Relaxed structures from a DFT study of La vacancy in Al2La (Fd-3m)

They can include metastable forms and reference structures, such as a clean host or a free molecule. Learned potentials proposed many of the starting structures, and made any amorphous part.

A periodic cell (Al64La31), relaxed in r2SCAN:
95
Lattice="8.1341 8.1341 8.1341 -8.1341 8.1341 8.1341 8.1341 -8.1341 8.1341" pbc="T T T"
Al 0.985 0.985 0.984
Al 3.02 0.976 3.019
Al 0.975 3.021 3.019
La 4.067 -4.067 4.067
La 0.006 0.007 4.054
La -4.067 4.068 4.066
Al 3.053 -0.996 5.08
Al 5.114 0.975 5.114
Al -0.997 3.053 5.08
Al 0.975 5.115 5.114
La 2.187 2.188 5.946
La 5.947 5.947 5.947
La 6.122 -2.053 6.122
La -2.053 6.123 6.122
Al 3.054 -3.041 7.109
Al 1.046 -0.972 7.087
Al -0.973 1.047 7.087
Al 7.149 0.985 7.149
Al -3.042 3.055 7.108
Al 0.985 7.15 7.149
Al 5.114 3.02 7.159
Al 3.02 5.115 7.158
La 8.14 -4.08 8.14
La 4.08 0.007 8.127
La 0.006 4.08 8.127
La 8.127 4.054 8.127
La -4.08 8.141 8.14
La 4.054 8.128 8.127
Al 1.047 1.047 9.106
Al 3.053 3.053 9.13
Al 5.081 5.081 9.131
Al 7.087 7.088 9.106
Al 5.092 -3.054 9.159
Al 7.161 -1.047 9.18
Al 9.181 0.973 9.181
Al -3.054 5.093 9.159
Al -1.047 7.162 9.181
Al 0.972 9.181 9.181
La 2.053 -2.011 10.145
La -2.011 2.054 10.145
La 10.145 6.082 10.145
La 6.081 10.146 10.145
La 6.123 2.012 10.187
La 2.011 6.123 10.187
La 10.321 -2.187 10.32
La -2.187 10.322 10.32
Al 7.137 -3.053 11.187
Al 5.092 -1.025 11.188
Al 3.054 1.026 11.176
Al 11.187 0.997 11.187
Al 9.159 3.043 11.188
Al 1.025 3.055 11.175
Al -1.026 5.093 11.188
Al 7.109 5.08 11.176
Al -3.053 7.138 11.187
Al 5.08 7.109 11.176
Al 3.042 9.16 11.188
Al 0.997 11.187 11.187
La 8.14 -0.006 12.214
La 4.067 4.068 12.201
La -0.007 8.141 12.214
Al 3.042 -1.025 13.214
Al 11.153 -0.974 13.248
Al 5.08 1.026 13.226
Al 13.215 0.997 13.215
Al -1.025 3.042 13.213
Al 7.108 3.055 13.226
Al 1.025 5.08 13.226
Al 9.159 5.093 13.214
Al 3.054 7.109 13.226
Al 5.092 9.16 13.214
Al -0.975 11.154 13.248
Al 0.997 13.215 13.215
La 2.011 2.012 14.214
La 6.122 6.123 14.215
La 10.145 2.054 14.257
La 2.053 10.146 14.257
Al 15.221 0.973 15.221
Al 13.214 3.042 15.243
Al 3.042 13.215 15.243
Al 0.972 15.222 15.221
Al 7.087 1.047 15.295
Al 5.081 3.054 15.271
Al 3.053 5.082 15.271
Al 1.046 7.088 15.295
La 8.128 4.08 16.274
La 4.08 8.128 16.274
Al 3.02 3.02 17.242
Al 5.114 5.115 17.243
Al 11.176 3.055 17.293
Al 7.149 7.15 17.253
Al 3.054 11.177 17.293
Al 7.159 5.115 19.288
Al 5.114 7.16 19.287
La 8.128 8.128 20.322
